Relaxed surfaces of Ge2CoMn5 (Amm2)

Miller indices refer to the conventional cell with roughly a = 4.3 Å, b = 5.4 Å, c = 9.3 Å. A slab's termination, or an adsorbate's site, needn't be the most stable one. Unless it was free, the lattice is the bulk crystal's, which may come from another functional.

A (011) slab (3 Co, 6 Ge and 15 Mn atoms, net moment 37.5 μB), relaxed in r2SCAN with the first 8 atoms held:
24
Lattice="4.3386 0 0 0 5.3625 0 0 0 26.989" pbc="T T F"
Mn 0 2.513 11.874
Ge 0 5.218 11.885
Mn 2.169 1.274 12.738
Mn 2.169 3.981 12.763
Mn 0 1.094 14.237
Co 0 3.696 14.192
Mn 2.169 2.568 15.115
Ge 2.169 5.171 15.078
Mn 0 0.068 7.241
Ge 0 2.648 7.173
Mn 2.169 4.073 7.738
Mn 2.169 1.478 8.046
Co 0 1.218 9.521
Mn 0 3.908 9.503
Mn 2.169 0.023 10.33
Ge 2.169 2.646 10.355
Ge 0 2.309 16.622
Mn 0 4.94 16.555
Mn 2.169 1.134 17.509
Mn 2.169 3.848 17.615
Co 0 0.559 18.816
Mn 0 3.31 19.076
Ge 2.169 2.153 19.884
Mn 2.169 4.944 20.005

A (001) slab (3 Co, 6 Ge and 15 Mn atoms, net moment 37 μB), relaxed in r2SCAN with the first 8 atoms held:
24
Lattice="4.3386 0 0 0 5.5223 0 0 0 26.4671" pbc="T T F"
Ge 2.169 2.761 11.737
Mn 2.169 0 11.788
Mn 0 1.378 12.406
Mn 0 4.144 12.406
Mn 2.169 1.372 14.122
Mn 2.169 4.151 14.122
Co 0 0 14.614
Ge 0 2.761 14.73
Ge 2.169 0 7.059
Mn 2.169 2.761 7.063
Mn 0 1.373 7.825
Mn 0 4.15 7.825
Mn 2.169 1.396 9.52
Mn 2.169 4.126 9.52
Ge 0 0 10.136
Co 0 2.761 10.058
Ge 2.169 0 16.346
Mn 2.169 2.761 16.521
Mn 0 1.352 16.914
Mn 0 4.17 16.914
Mn 2.169 1.373 18.832
Mn 2.169 4.15 18.832
Co 0 2.761 18.894
Ge 0 0 19.292

A (100) slab (3 Co, 6 Ge and 15 Mn atoms, net moment 38.8 μB), relaxed in r2SCAN with the first 8 atoms held:
24
Lattice="5.5223 0 0 -2.7611 4.597 0 0 0 25.1265" pbc="T T F"
Mn 0 1.452 11.479
Ge 2.761 1.504 11.479
Mn -1.389 3.716 11.479
Mn 1.389 3.716 11.479
Mn 1.378 0.835 13.648
Mn 4.144 0.835 13.648
Ge 0 3.107 13.648
Co 2.761 3.224 13.648
Ge 2.761 1.419 6.965
Mn 0 1.351 7.12
Mn -1.382 3.66 7.111
Mn 1.382 3.66 7.111
Mn 1.399 0.834 9.292
Mn 4.123 0.834 9.292
Ge 0 3.101 9.293
Co 2.761 3.22 9.3
Ge 2.761 1.506 15.822
Mn -1.393 3.735 15.812
Mn 1.393 3.735 15.812
Mn 0 1.466 15.899
Co 2.761 3.112 17.783
Mn 1.393 0.829 18.129
Mn 4.129 0.829 18.129
Ge 0 3.147 18.092

A (122) slab (6 Co, 12 Ge and 30 Mn atoms, net moment 76.9 μB), relaxed in r2SCAN with the first 16 atoms held:
48
Lattice="5.3625 0 0 -2.8434 9.8846 0 0 0 24.9834" pbc="T T F"
Mn 1.245 2.262 11.319
Mn 3.901 2.25 11.341
Ge -0.133 7.217 11.296
Mn 2.47 7.2 11.328
Mn 0.006 4.58 11.6
Ge 2.664 4.575 11.61
Mn -1.418 9.525 11.596
Co 1.342 9.546 11.557
Mn -0.049 1.124 13.406
Ge 2.711 1.142 13.374
Mn -1.462 6.059 13.419
Mn 1.245 6.071 13.397
Co 4.185 3.47 13.635
Mn 1.425 3.449 13.674
Mn 0.006 8.389 13.678
Ge 2.664 8.384 13.688
Mn -0.265 9.428 6.988
Mn 0.994 4.38 7.127
Ge 2.438 9.63 7.094
Mn 3.624 4.568 7.184
Mn 2.404 6.939 7.317
Mn 3.931 1.925 7.39
Ge -0.183 6.769 7.406
Co 1.32 1.841 7.679
Mn -1.586 8.364 9.142
Ge -0.151 3.383 9.208
Mn 2.469 3.383 9.264
Mn 1.056 8.337 9.262
Co 1.342 5.735 9.44
Ge 2.672 0.758 9.533
Mn -1.406 5.723 9.52
Mn 0.003 0.773 9.561
Mn -0.025 4.901 15.481
Ge 2.721 4.966 15.475
Mn -1.458 9.855 15.463
Mn 4.041 0.008 15.621
Mn 2.909 2.36 15.711
Co -1.132 7.254 15.733
Ge 0.208 2.302 15.769
Mn 1.472 7.256 15.752
Co 1.925 1.103 17.534
Mn 3.968 3.82 17.533
Ge -2.519 8.804 17.581
Mn 1.314 3.593 17.812
Mn 0.075 8.596 17.757
Ge 0.109 5.979 17.867
Mn 2.81 6.236 17.942
Mn 4.55 1.242 17.995
